Relaxed surfaces of HfNb4Sb4 (I4/m)

Miller indices refer to the conventional cell with roughly a = 10.5 Å, c = 3.6 Å. A slab's termination, or an adsorbate's site, needn't be the most stable one. Unless it was free, the lattice is the bulk crystal's, which may come from another functional.

A (110) slab (2 Hf, 8 Nb and 8 Sb atoms), relaxed in r2SCAN:
18
Lattice="3.5771 0 0 1.7885 7.4141 0 0 0 27.4615" pbc="T T F"
Sb 1.789 5.655 7.493
Nb 1.789 0.38 7.857
Sb 3.577 2.501 8.141
Nb 3.577 4.872 9.594
Hf 1.789 7.353 10.04
Nb 1.789 2.389 10.389
Sb 1.789 4.818 11.807
Nb 3.577 6.9 12.431
Sb 3.577 1.714 12.511
Nb 3.577 0.514 15.03
Sb 3.577 5.7 14.951
Sb 1.789 2.596 15.655
Nb 1.789 5.025 17.073
Hf 1.789 0.061 17.422
Nb 3.577 2.542 17.868
Sb 3.577 4.913 19.32
Nb 1.789 7.034 19.604
Sb 1.789 1.759 19.969

A (120) slab (5 Hf, 20 Nb and 20 Sb atoms), relaxed in r2SCAN:
45
Lattice="3.5771 0 0 0 23.4453 0 0 0 30.2896" pbc="T T F"
Sb 0 22.473 6.948
Nb 1.789 0.727 8.457
Nb 1.789 21.716 9.096
Sb 0 2.802 9.485
Sb 1.789 6.212 9.825
Hf 0 0.009 10.598
Nb 0 8.132 10.839
Sb 0 20.52 11.087
Nb 0 4.778 11.532
Nb 1.789 2.186 11.664
Sb 1.789 10.065 11.775
Sb 0 13.276 12.192
Nb 1.789 22.184 12.669
Hf 1.789 7.035 12.775
Nb 1.789 15.187 13.257
Sb 0 0.844 13.457
Sb 1.789 4.093 13.655
Nb 0 9.271 13.869
Nb 1.789 11.833 13.954
Sb 0 17.101 14.232
Sb 1.789 20.187 14.602
Nb 0 5.864 14.901
Hf 0 14.067 15.145
Nb 0 22.27 15.388
Sb 1.789 7.947 15.687
Sb 0 11.033 16.058
Nb 1.789 16.301 16.336
Nb 0 18.864 16.42
Sb 1.789 0.596 16.635
Sb 0 3.845 16.832
Nb 1.789 12.947 17.033
Hf 1.789 21.099 17.515
Nb 1.789 5.951 17.621
Sb 0 14.858 18.098
Sb 1.789 18.07 18.514
Nb 1.789 2.503 18.626
Nb 0 23.356 18.758
Sb 0 7.614 19.202
Nb 0 20.002 19.451
Hf 0 4.68 19.691
Sb 1.789 21.922 20.464
Sb 0 1.887 20.804
Nb 1.789 6.418 21.194
Nb 1.789 3.962 21.832
Sb 0 5.661 23.342

A (210) slab (5 Hf, 20 Nb and 20 Sb atoms), relaxed in r2SCAN:
45
Lattice="3.5771 0 0 0 23.4453 0 0 0 29.3433" pbc="T T F"
Sb 0 16.502 7.294
Nb 1.789 14.313 7.916
Sb 0 11.993 8.081
Sb 1.789 8.92 9.585
Nb 1.789 16.225 9.551
Nb 0 6.804 10.003
Hf 0 14.047 10.209
Sb 1.789 4.649 10.33
Nb 1.789 11.606 10.391
Nb 0 9.472 11.779
Sb 0 16.554 11.848
Sb 0 1.787 12.036
Hf 1.789 7.043 12.226
Nb 1.789 23.12 12.506
Nb 0 4.52 12.558
Sb 0 12.193 12.552
Nb 1.789 14.413 12.605
Sb 0 20.96 12.877
Sb 1.789 9.473 14.011
Nb 1.789 2.448 14.189
Hf 0 0 14.672
Sb 1.789 5.179 14.669
Nb 0 7.349 14.679
Nb 0 16.096 14.664
Sb 1.789 18.266 14.674
Nb 1.789 20.998 15.154
Sb 1.789 13.972 15.332
Sb 0 2.485 16.467
Nb 1.789 9.033 16.738
Nb 1.789 0.325 16.837
Sb 0 11.253 16.791
Nb 0 18.925 16.785
Hf 1.789 16.403 17.117
Sb 0 21.658 17.307
Sb 0 6.891 17.495
Nb 0 13.973 17.564
Nb 1.789 11.839 18.952
Sb 1.789 18.796 19.014
Hf 0 9.399 19.134
Nb 0 16.641 19.34
Nb 1.789 7.22 19.792
Sb 1.789 14.525 19.758
Sb 0 11.453 21.262
Nb 1.789 9.132 21.427
Sb 0 6.944 22.049
